Relaxed structures: Cmcm FeAl6(001) on F-43m InP(110)

4 cells of FeAl6(001) on 4 of InP(110), with [110] along [1-1-1]; the film is strained by +4.9% and −0.8% in the plane and −1.0% along its normal. The learned potential PET-MAD placed the film on the substrate, for up to three pairs of terminations. DFT then relaxed up to 6 Å on each side of the interface, with the rest of the substrate held and the rest of the film rigid, and the same atoms of each slab alone.

The interface (72 Al, 12 Fe, 44 In and 44 P atoms), relaxed in r2SCAN+rVV10:
172
Lattice="8.3241 5.886 0 -8.3241 5.886 0 0 0 48" pbc="T T F"
P -2.083 4.235 6.907
P 2.079 4.235 6.907
P -2.083 10.121 6.907
P 2.079 10.121 6.907
In -4.165 5.468 7.568
In -0.003 5.468 7.568
In 4.159 5.468 7.568
In -0.003 11.354 7.568
In -2.079 2.93 9.128
In 2.084 2.93 9.128
In -2.079 8.816 9.128
In 2.084 8.816 9.128
P 0.002 1.466 9.228
P -4.16 7.352 9.228
P 0.002 7.352 9.228
P 4.164 7.352 9.228
P -2.08 4.383 11.261
P 2.082 4.383 11.261
In -4.16 5.865 11.321
In 0.002 5.865 11.321
In 4.164 5.865 11.321
P -2.08 10.269 11.261
P 2.082 10.269 11.261
In 0.002 11.752 11.321
P 0 1.472 13.368
In -2.081 2.943 13.368
In 2.081 2.943 13.368
P -4.162 7.357 13.368
P 0 7.358 13.368
P 4.162 7.357 13.368
In -2.081 8.829 13.368
In 2.081 8.829 13.368
In 0 0 15.449
P -6.243 4.414 15.449
P -2.081 4.415 15.449
P 2.081 4.415 15.449
P 6.243 4.414 15.449
In -4.162 5.886 15.449
In 0 5.886 15.449
In 4.162 5.886 15.449
P 0 1.472 17.53
In -2.081 2.943 17.53
In 2.081 2.943 17.53
P -4.162 7.357 17.53
P 0 7.358 17.53
P 4.162 7.357 17.53
In -2.081 8.829 17.53
In 2.081 8.829 17.53
In 0 0 19.611
P -6.243 4.414 19.611
P -2.081 4.415 19.611
P 2.081 4.415 19.611
P 6.243 4.414 19.611
In -4.162 5.886 19.611
In 0 5.886 19.611
In 4.162 5.886 19.611
P 0 1.472 21.692
In -2.081 2.943 21.692
In 2.081 2.943 21.692
P -4.162 7.357 21.692
P 0 7.358 21.692
P 4.162 7.357 21.692
In -2.081 8.829 21.692
In 2.081 8.829 21.692
P 2.079 4.425 23.734
P -2.046 4.515 23.686
P 6.244 4.489 23.677
In -8.263 5.867 23.765
In -4.202 5.857 23.768
In 4.115 5.908 23.773
In 0.052 5.974 23.882
P 2.073 10.219 23.866
In -2.053 2.861 25.562
In -2.004 8.785 25.616
P 0.108 1.542 25.78
P -4.1 7.337 25.833
P 4.111 7.432 25.814
In 2.202 3.053 25.875
In 1.985 8.946 26.14
P -0.041 7.236 26.176
P -1.741 10.391 27.547
P -2.128 3.958 27.848
In 1.846 5.062 27.876
In 4.556 6.071 27.98
In -0.477 0.815 28.144
In -3.576 6.142 28.05
Al -0.671 5.985 28.402
P -5.982 4.583 28.456
P 3.384 2.98 28.847
Al 4.24 8.755 29.009
Al -2.47 8.974 29.217
Al -6.304 6.954 29.402
Al -1.442 3.574 30.147
Fe -2.068 6.523 30.34
Al 2.581 6.668 30.299
Al 1.558 3.662 30.505
Fe 3.969 4.502 30.519
Al 5.869 6.812 30.482
Al -0.139 8.23 30.46
Fe 2.224 9.201 30.453
Fe -0.021 1.565 30.579
Al 0.394 10.854 30.611
Al -4.474 5.258 30.691
Al -4.023 7.819 30.894
Al -0.047 5.674 31.305
Al 4.179 8.639 31.627
Al -2.26 10.089 31.629
Al -6.535 7.096 32.04
Al -2.483 4.901 32.524
Al -0.078 3.087 32.614
Al 4.167 6.018 32.578
Al -1.886 7.479 32.619
Al 1.555 7.807 32.602
Al 3.462 3.504 32.713
Al -6.143 4.46 32.678
Al 7.587 6.357 32.657
Al 1.548 5.232 33.442
Al -4.487 6.646 33.437
Al -0.42 9.635 33.428
Al -2.55 2.28 33.527
Fe -0.54 1.815 34.786
Al 1.911 2.644 34.785
Al -4.332 4.116 34.785
Al -0.939 4.414 34.786
Fe 3.622 4.758 34.786
Al 6.073 5.588 34.785
Al -7.182 5.886 34.786
Fe -2.621 6.229 34.786
Al -0.17 7.059 34.785
Al 3.223 7.357 34.786
Al -3.02 8.829 34.786
Fe 1.541 9.172 34.786
Al -2.486 2.306 36.091
Al 1.676 5.249 36.091
Al -4.567 6.721 36.091
Al -0.404 9.664 36.091
Al -0.68 0.504 36.925
Al 0.173 2.995 36.912
Al 3.482 3.447 36.925
Al -6.07 4.466 36.912
Al -2.761 4.919 36.925
Al 4.335 5.938 36.912
Al -1.908 7.409 36.912
Al 1.401 7.862 36.925
Al -0.12 5.568 37.877
Al -6.364 7.039 37.877
Al 4.042 8.511 37.877
Al -2.201 9.982 37.877
Al -1.735 3.443 38.887
Al 2.427 6.386 38.887
Al -3.816 7.858 38.887
Al 0.346 10.801 38.887
Fe -0.028 1.635 39.033
Fe 4.134 4.578 39.033
Fe -2.109 6.05 39.033
Fe 2.053 8.993 39.033
Al 1.696 3.707 39.212
Al -4.547 5.178 39.212
Al 5.858 6.65 39.212
Al -0.385 8.121 39.212
Al -0.063 5.584 40.576
Al -6.306 7.056 40.576
Al 4.099 8.527 40.576
Al -2.144 9.999 40.576
Al -0.273 2.932 41.117
Al 3.889 5.875 41.117
Al -2.354 7.346 41.117
Al 1.808 10.29 41.117
Al 3.675 3.211 41.172
Al -2.568 4.683 41.172
Al 7.837 6.154 41.172
Al 1.594 7.625 41.172

The strained slab of Cmcm FeAl6(001) alone (72 Al and 12 Fe atoms), relaxed in r2SCAN+rVV10:
84
Lattice="8.3241 5.886 0 -8.3241 5.886 0 0 0 25.6" pbc="T T F"
Al -0.201 5.677 6.771
Al -6.444 7.148 6.771
Al 3.961 8.62 6.771
Al -2.282 10.092 6.771
Al -1.716 3.577 7.9
Al 2.446 6.519 7.9
Al -3.797 7.991 7.9
Al 0.365 10.934 7.9
Al 1.691 3.838 7.958
Al -4.553 5.309 7.958
Al 5.853 6.781 7.958
Al -0.391 8.252 7.958
Fe -0.032 1.717 8.173
Fe 4.13 4.66 8.173
Fe -2.113 6.131 8.173
Fe 2.049 9.074 8.173
Al -0.169 5.679 9.393
Al -6.412 7.151 9.393
Al 3.993 8.622 9.394
Al -2.25 10.094 9.394
Al -0.612 0.472 10.179
Al 0.04 3.058 10.185
Al 3.55 3.416 10.179
Al -6.203 4.53 10.185
Al -2.693 4.887 10.179
Al 4.202 6.001 10.185
Al -2.041 7.473 10.185
Al 1.469 7.83 10.179
Al -2.487 2.262 11.03
Al 1.675 5.205 11.03
Al -4.568 6.676 11.03
Al -0.406 9.619 11.03
Fe -0.538 1.814 12.352
Al 1.913 2.644 12.351
Al -4.33 4.115 12.351
Al -0.937 4.414 12.352
Fe 3.624 4.757 12.352
Al 6.075 5.587 12.351
Al -7.179 5.885 12.352
Fe -2.619 6.229 12.352
Al -0.168 7.058 12.351
Al 3.226 7.357 12.352
Al -3.018 8.828 12.352
Fe 1.543 9.172 12.352
Al -2.483 2.305 13.657
Al 1.679 5.249 13.657
Al -4.564 6.72 13.657
Al -0.402 9.663 13.657
Al -0.678 0.503 14.492
Al 0.175 2.994 14.478
Al 3.484 3.446 14.492
Al -6.068 4.465 14.478
Al -2.759 4.918 14.492
Al 4.337 5.937 14.478
Al -1.906 7.408 14.478
Al 1.403 7.861 14.492
Al -0.118 5.567 15.443
Al -6.361 7.039 15.443
Al 4.044 8.51 15.443
Al -2.199 9.982 15.443
Al -1.733 3.442 16.453
Al 2.429 6.386 16.453
Al -3.814 7.857 16.453
Al 0.348 10.8 16.453
Fe -0.026 1.635 16.599
Fe 4.136 4.578 16.599
Fe -2.107 6.049 16.599
Fe 2.055 8.992 16.599
Al 1.698 3.706 16.778
Al -4.545 5.178 16.778
Al 5.86 6.649 16.778
Al -0.383 8.121 16.778
Al -0.061 5.584 18.142
Al -6.304 7.055 18.142
Al 4.102 8.527 18.142
Al -2.142 9.998 18.142
Al -0.271 2.931 18.683
Al 3.678 3.21 18.739
Al -2.566 4.682 18.739
Al 3.891 5.874 18.683
Al 7.84 6.153 18.739
Al -2.352 7.346 18.683
Al 1.596 7.625 18.739
Al 1.81 10.289 18.683

The interface (72 Al, 12 Fe, 44 In and 44 P atoms), relaxed in r2SCAN+rVV10:
172
Lattice="8.3241 5.886 0 -8.3241 5.886 0 0 0 48" pbc="T T F"
P -2.083 4.235 6.601
P 2.079 4.235 6.601
P -2.083 10.121 6.601
P 2.079 10.121 6.601
In -4.165 5.468 7.261
In -0.003 5.468 7.261
In 4.159 5.468 7.261
In -0.003 11.354 7.261
In -2.079 2.93 8.821
In 2.084 2.93 8.821
In -2.079 8.816 8.821
In 2.084 8.816 8.821
P 0.002 1.466 8.921
P -4.16 7.352 8.921
P 0.002 7.352 8.921
P 4.164 7.352 8.921
P -2.08 4.383 10.955
P 2.082 4.383 10.955
In -4.16 5.865 11.015
In 0.002 5.865 11.015
In 4.164 5.865 11.015
P -2.08 10.269 10.955
P 2.082 10.269 10.955
In 0.002 11.752 11.015
P 0 1.472 13.061
In -2.081 2.943 13.061
In 2.081 2.943 13.061
P -4.162 7.357 13.061
P 0 7.358 13.061
P 4.162 7.357 13.061
In -2.081 8.829 13.061
In 2.081 8.829 13.061
In 0 0 15.142
P -6.243 4.414 15.142
P -2.081 4.415 15.142
P 2.081 4.415 15.142
P 6.243 4.414 15.142
In -4.162 5.886 15.142
In 0 5.886 15.142
In 4.162 5.886 15.142
P 0 1.472 17.223
In -2.081 2.943 17.223
In 2.081 2.943 17.223
P -4.162 7.357 17.223
P 0 7.358 17.223
P 4.162 7.357 17.223
In -2.081 8.829 17.223
In 2.081 8.829 17.223
In 0 0 19.304
P -6.243 4.414 19.304
P -2.081 4.415 19.304
P 2.081 4.415 19.304
P 6.243 4.414 19.304
In -4.162 5.886 19.304
In 0 5.886 19.304
In 4.162 5.886 19.304
P 0 1.472 21.385
In -2.081 2.943 21.385
In 2.081 2.943 21.385
P -4.162 7.357 21.385
P 0 7.358 21.385
P 4.162 7.357 21.385
In -2.081 8.829 21.385
In 2.081 8.829 21.385
P -2.092 4.45 23.426
In 4.15 5.854 23.42
In -0.013 11.721 23.398
P 2.093 4.379 23.53
In -4.179 5.899 23.453
In 0.015 5.865 23.485
P -2.102 10.272 23.488
P 2.077 10.296 23.478
P 0.052 1.603 25.321
P 4.143 7.398 25.419
In -2.088 2.974 25.473
In 1.995 8.784 25.528
P -4.137 7.203 25.603
P -0.052 7.29 25.614
In -2.107 8.765 25.561
In 2.233 2.941 25.668
In -0.087 0.267 27.386
In 4.124 6.152 27.62
P -2.046 10.286 27.643
P -2.368 4.018 27.771
In -4.323 5.705 27.773
P 1.906 9.802 27.966
P 2.665 3.845 28.087
In 0.002 7.185 28.205
Al 4.717 3.878 29.483
Al 2.6 7.983 29.473
Al -0.318 9.933 29.457
Al -1.395 5.143 29.625
Al 1.565 5.432 29.573
Al -5.119 7.566 29.55
Al -2.413 2.611 29.67
Al 0.443 0.904 29.82
Al -5.988 4.881 30.318
Al -1.916 7.673 30.273
Al 4.506 6.337 30.38
Al 0.246 3.332 30.556
Al -3.52 5.715 31.517
Fe -3.888 8.303 31.605
Al -1.425 1.237 31.746
Al 2.798 4.248 31.699
Al 6.168 4.447 31.728
Fe 2.363 6.743 31.651
Al 0.74 8.595 31.664
Al 4.065 8.896 31.651
Fe 0.242 11.088 31.658
Fe -1.861 3.869 31.772
Al 2.006 1.56 31.882
Al -0.057 5.933 31.854
Al -1.922 7.767 32.907
Al -6.1 4.837 32.966
Al 4.31 6.324 32.989
Al 0.054 3.375 33.128
Al -2.454 2.578 33.844
Al 4.54 3.679 33.83
Al -1.814 5.197 33.831
Al -4.423 6.982 33.826
Al 2.457 8.106 33.824
Al -0.329 9.901 33.824
Al 0.336 0.705 33.856
Al 1.78 5.524 33.855
Al 1.981 2.909 34.682
Al -4.262 4.381 34.682
Al 6.143 5.852 34.682
Al -0.1 7.324 34.682
Al -0.637 2.073 35.99
Fe -2.319 3.888 35.991
Al 0.131 4.718 35.989
Al 3.525 5.016 35.99
Al -6.112 6.189 35.989
Al -2.718 6.488 35.99
Fe 1.842 6.831 35.991
Al 4.293 7.661 35.989
Fe -4.401 8.303 35.991
Al -1.95 9.132 35.989
Al 1.444 9.431 35.99
Fe -0.239 11.246 35.991
Al 1.994 2.88 37.308
Al -4.249 4.352 37.308
Al 6.156 5.823 37.308
Al -0.087 7.295 37.308
Al 0.345 0.726 38.12
Al -2.416 2.552 38.125
Al 4.507 3.669 38.12
Al -1.736 5.14 38.12
Al 1.746 5.495 38.125
Al -4.497 6.966 38.125
Al 2.426 8.083 38.12
Al -0.335 9.909 38.125
Al 0.097 3.337 38.874
Al -6.146 4.808 38.874
Al 4.259 6.28 38.874
Al -1.984 7.751 38.874
Fe -1.825 3.791 40.141
Fe 2.337 6.734 40.141
Fe -3.906 8.205 40.141
Fe 0.256 11.148 40.141
Al 1.976 1.484 40.309
Al 6.138 4.427 40.309
Al -0.105 5.899 40.309
Al 4.057 8.842 40.309
Al -1.463 1.228 40.354
Al 2.699 4.171 40.354
Al -3.544 5.643 40.354
Al 0.618 8.586 40.354
Al 0.087 3.318 41.479
Al -6.157 4.789 41.479
Al 4.248 6.261 41.479
Al -1.995 7.732 41.479

The strained slab of Cmcm FeAl6(001) alone (72 Al and 12 Fe atoms), relaxed in r2SCAN+rVV10:
84
Lattice="8.3241 5.886 0 -8.3241 5.886 0 0 0 25.6" pbc="T T F"
Al -2.268 2.361 6.793
Al 1.893 5.304 6.793
Al -4.35 6.775 6.793
Al -0.187 9.718 6.793
Al 0.074 0.598 6.87
Al 4.236 3.541 6.871
Al -2.007 5.012 6.871
Al 2.155 7.955 6.871
Al 0.23 3.257 7.442
Al -6.013 4.728 7.442
Al 4.391 6.2 7.442
Al -1.851 7.671 7.442
Al -0.092 5.77 8.784
Al -6.335 7.241 8.784
Al 4.07 8.713 8.784
Al -2.173 10.184 8.784
Fe -1.843 3.704 9.017
Fe 2.32 6.647 9.017
Fe -3.924 8.119 9.017
Fe 0.238 11.062 9.017
Al -1.433 1.132 9.056
Al 2.729 4.075 9.056
Al -3.514 5.546 9.056
Al 0.648 8.49 9.056
Al 0.165 3.231 10.15
Al -6.078 4.702 10.15
Al 4.327 6.174 10.15
Al -1.916 7.645 10.15
Al 0.445 0.649 11.109
Al -2.48 2.546 11.096
Al 4.607 3.592 11.109
Al -1.636 5.063 11.109
Al 1.682 5.489 11.096
Al -4.561 6.96 11.096
Al 2.526 8.006 11.109
Al -0.399 9.903 11.096
Al 1.962 2.896 11.947
Al -4.281 4.367 11.947
Al 6.124 5.838 11.947
Al -0.119 7.31 11.947
Al -0.656 2.059 13.255
Fe -2.338 3.875 13.256
Al 0.112 4.704 13.254
Al 3.506 5.002 13.255
Al -6.131 6.176 13.254
Al -2.737 6.474 13.255
Fe 1.823 6.817 13.256
Al 4.274 7.647 13.254
Fe -4.419 8.289 13.256
Al -1.969 9.118 13.254
Al 1.425 9.417 13.255
Fe -0.258 11.232 13.256
Al 1.975 2.867 14.573
Al -4.268 4.338 14.573
Al 6.137 5.81 14.573
Al -0.106 7.281 14.573
Al 0.326 0.712 15.385
Al -2.435 2.538 15.39
Al 4.488 3.655 15.385
Al -1.755 5.127 15.385
Al 1.727 5.481 15.39
Al -4.516 6.953 15.39
Al 2.407 8.07 15.385
Al -0.354 9.896 15.39
Al 0.078 3.323 16.139
Al -6.165 4.794 16.139
Al 4.24 6.266 16.139
Al -2.003 7.737 16.139
Fe -1.844 3.777 17.406
Fe 2.318 6.72 17.406
Fe -3.925 8.192 17.406
Fe 0.237 11.135 17.406
Al -1.482 1.214 17.619
Al 1.957 1.471 17.574
Al 2.68 4.157 17.619
Al 6.119 4.414 17.574
Al -3.563 5.629 17.619
Al -0.124 5.885 17.574
Al 0.599 8.572 17.619
Al 4.038 8.828 17.574
Al 0.067 3.304 18.744
Al -6.176 4.776 18.744
Al 4.229 6.247 18.744
Al -2.014 7.719 18.744

The interface (72 Al, 12 Fe, 44 In and 44 P atoms), relaxed in r2SCAN+rVV10:
172
Lattice="8.3241 5.886 0 -8.3241 5.886 0 0 0 48" pbc="T T F"
P -2.083 4.235 6.78
P 2.079 4.235 6.78
P -2.083 10.121 6.78
P 2.079 10.121 6.78
In -4.165 5.468 7.441
In -0.003 5.468 7.441
In 4.159 5.468 7.441
In -0.003 11.354 7.441
In -2.079 2.93 9.001
In 2.084 2.93 9.001
In -2.079 8.816 9.001
In 2.084 8.816 9.001
P 0.002 1.466 9.101
P -4.16 7.352 9.101
P 0.002 7.352 9.101
P 4.164 7.352 9.101
P -2.08 4.383 11.135
P 2.082 4.383 11.135
P -2.08 10.269 11.135
P 2.082 10.269 11.135
In -4.16 5.865 11.195
In 0.002 5.865 11.195
In 4.164 5.865 11.195
In 0.002 11.752 11.195
P 0 1.472 13.241
In -2.081 2.943 13.241
In 2.081 2.943 13.241
P -4.162 7.357 13.241
P 0 7.358 13.241
P 4.162 7.357 13.241
In -2.081 8.829 13.241
In 2.081 8.829 13.241
In 0 0 15.322
P -6.243 4.414 15.322
P -2.081 4.415 15.322
P 2.081 4.415 15.322
P 6.243 4.414 15.322
In -4.162 5.886 15.322
In 0 5.886 15.322
In 4.162 5.886 15.322
P 0 1.472 17.403
In -2.081 2.943 17.403
In 2.081 2.943 17.403
P -4.162 7.357 17.403
P 0 7.358 17.403
P 4.162 7.357 17.403
In -2.081 8.829 17.403
In 2.081 8.829 17.403
In 0 0 19.484
P -6.243 4.414 19.484
P -2.081 4.415 19.484
P 2.081 4.415 19.484
P 6.243 4.414 19.484
In -4.162 5.886 19.484
In 0 5.886 19.484
In 4.162 5.886 19.484
P 0 1.472 21.565
In -2.081 2.943 21.565
In 2.081 2.943 21.565
P -4.162 7.357 21.565
P 0 7.358 21.565
P 4.162 7.357 21.565
In -2.081 8.829 21.565
In 2.081 8.829 21.565
In -0.031 0.039 23.647
P 6.245 4.421 23.596
P -6.277 4.467 23.573
In 4.147 5.841 23.622
In -4.15 5.859 23.641
P -2.083 4.372 23.701
P 2.057 4.388 23.684
In -0.023 5.876 23.657
In -2.149 8.811 25.633
In 2.078 8.81 25.553
P -4.189 7.333 25.727
P -0.038 7.386 25.737
P 4.119 7.354 25.654
P -0.03 1.441 25.763
In -2.127 2.929 25.84
In 2.054 2.902 25.778
P 6.035 4.636 27.494
P 2.245 10.154 27.657
In 0.009 5.875 27.781
In 0.035 11.594 27.763
P 2.078 4.371 27.878
In -4.118 6.02 27.908
In 3.951 6.174 27.916
P -2.1 4.375 27.975
Al 3.326 8.863 29.31
Al -2.682 9.52 29.526
Al 1.325 1.085 29.774
Al 1.5 3.767 30.153
Al -2.612 3.842 30.324
Al -4.615 8.016 30.425
Al -0.228 5.804 30.521
Al 2.129 6.852 30.46
Al 5.303 7.04 30.494
Al -4.997 5.424 30.652
Al -0.68 8.458 30.664
Al -0.565 11.127 30.67
Al -0.52 2.087 31.252
Al 3.908 4.864 31.267
Al -2.574 6.441 31.298
Al 1.707 9.384 31.421
Fe 1.719 5.325 32.44
Al -6.939 6.05 32.579
Al -2.701 8.945 32.616
Fe -2.397 2.514 32.675
Al 2.176 2.811 32.692
Fe -4.453 6.901 32.71
Al 3.548 7.518 32.674
Al -4.036 4.317 32.824
Al -0.755 4.5 32.759
Al 6.287 5.784 32.809
Al 0.139 7.244 32.843
Fe -0.292 9.846 32.797
Al -0.413 1.996 33.911
Al 3.705 4.925 33.884
Al -2.507 6.41 33.979
Al 1.645 9.364 34.023
Al 1.125 4.213 34.785
Al -5.111 5.725 34.834
Al 1.941 6.745 34.835
Al 5.291 7.172 34.834
Al -4.335 8.252 34.827
Al -2.248 3.81 34.874
Al -0.969 8.656 34.852
Al -0.173 11.202 34.853
Al 1.392 1.637 35.698
Al 5.554 4.58 35.698
Al -0.69 6.051 35.698
Al 3.473 8.994 35.698
Fe -2.899 2.631 36.959
Al -0.451 3.468 37.004
Al 2.952 3.744 36.954
Al -6.694 4.939 37.004
Al -3.291 5.216 36.954
Fe 1.263 5.574 36.959
Al 3.711 6.411 37.004
Al 7.114 6.687 36.954
Fe -4.98 7.046 36.959
Al -2.532 7.882 37.004
Al 0.87 8.159 36.954
Fe -0.818 9.989 36.959
Al 1.39 1.617 38.377
Al 5.552 4.561 38.377
Al -0.691 6.032 38.377
Al 3.471 8.975 38.377
Al -2.268 3.845 39.084
Al 1.239 4.247 39.075
Al -5.004 5.718 39.075
Al 1.894 6.788 39.084
Al 5.401 7.189 39.075
Al -4.349 8.26 39.084
Al -0.842 8.661 39.075
Al -0.187 11.203 39.084
Al -0.373 2.025 40.28
Al 3.789 4.968 40.28
Al -2.454 6.44 40.28
Al 1.708 9.383 40.28
Fe -2.489 2.55 41.05
Fe 1.673 5.493 41.05
Fe -4.57 6.965 41.05
Fe -0.408 9.908 41.05
Al -0.607 4.519 41.242
Al -6.85 5.99 41.242
Al 3.555 7.462 41.242
Al -2.688 8.933 41.242
Al 2.236 2.996 41.294
Al -4.007 4.467 41.294
Al 6.398 5.939 41.294
Al 0.155 7.41 41.294

The strained slab of Cmcm FeAl6(001) alone (72 Al and 12 Fe atoms), relaxed in r2SCAN+rVV10:
84
Lattice="8.3241 5.886 0 -8.3241 5.886 0 0 0 25.6" pbc="T T F"
Al 1.754 1.286 7.158
Al 5.916 4.229 7.158
Al -0.327 5.701 7.16
Al 3.835 8.644 7.158
Al 1.545 3.972 7.53
Al -4.699 5.444 7.531
Al 5.706 6.915 7.531
Al -0.536 8.387 7.53
Al -2.212 3.883 7.673
Al 1.951 6.826 7.672
Al -4.293 8.298 7.672
Al -0.131 11.241 7.672
Al -0.336 2.083 8.514
Al 3.826 5.026 8.514
Al -2.417 6.497 8.514
Al 1.745 9.44 8.514
Fe -2.405 2.484 9.792
Fe 1.757 5.427 9.791
Fe -4.486 6.899 9.792
Fe -0.324 9.841 9.791
Al 2.177 2.851 9.888
Al -4.066 4.322 9.888
Al -0.673 4.584 9.875
Al 6.339 5.794 9.888
Al -6.916 6.056 9.874
Al 0.096 7.266 9.888
Al 3.489 7.527 9.875
Al -2.754 8.999 9.875
Al -0.47 2.022 11.136
Al 3.692 4.965 11.136
Al -2.551 6.436 11.136
Al 1.611 9.379 11.136
Al -2.305 3.821 11.971
Al 1.119 4.213 11.959
Al -5.124 5.684 11.959
Al 1.857 6.764 11.971
Al 5.281 7.155 11.959
Al -4.386 8.235 11.971
Al -0.962 8.627 11.959
Al -0.224 11.178 11.971
Al 1.365 1.605 12.823
Al 5.527 4.548 12.823
Al -0.716 6.02 12.823
Al 3.446 8.963 12.823
Fe -2.925 2.6 14.084
Al -0.477 3.437 14.13
Al 2.925 3.713 14.08
Al -6.721 4.908 14.13
Al -3.318 5.185 14.08
Fe 1.237 5.543 14.084
Al 3.685 6.38 14.13
Al 7.087 6.656 14.08
Fe -5.006 7.014 14.084
Al -2.558 7.851 14.13
Al 0.844 8.128 14.08
Fe -0.844 9.957 14.084
Al 1.364 1.586 15.503
Al 5.526 4.529 15.503
Al -0.717 6.001 15.503
Al 3.445 8.944 15.503
Al -2.295 3.814 16.21
Al 1.212 4.215 16.201
Al -5.031 5.687 16.201
Al 1.867 6.757 16.21
Al 5.374 7.158 16.201
Al -4.376 8.229 16.21
Al -0.869 8.63 16.201
Al -0.214 11.172 16.21
Al -0.399 1.994 17.406
Al 3.763 4.937 17.406
Al -2.48 6.409 17.406
Al 1.682 9.352 17.406
Fe -2.515 2.519 18.176
Fe 1.647 5.462 18.176
Fe -4.596 6.933 18.176
Fe -0.434 9.876 18.176
Al 2.209 2.964 18.419
Al -4.034 4.436 18.419
Al -0.633 4.487 18.368
Al 6.371 5.907 18.419
Al -6.876 5.959 18.368
Al 0.128 7.379 18.419
Al 3.529 7.43 18.368
Al -2.714 8.902 18.368
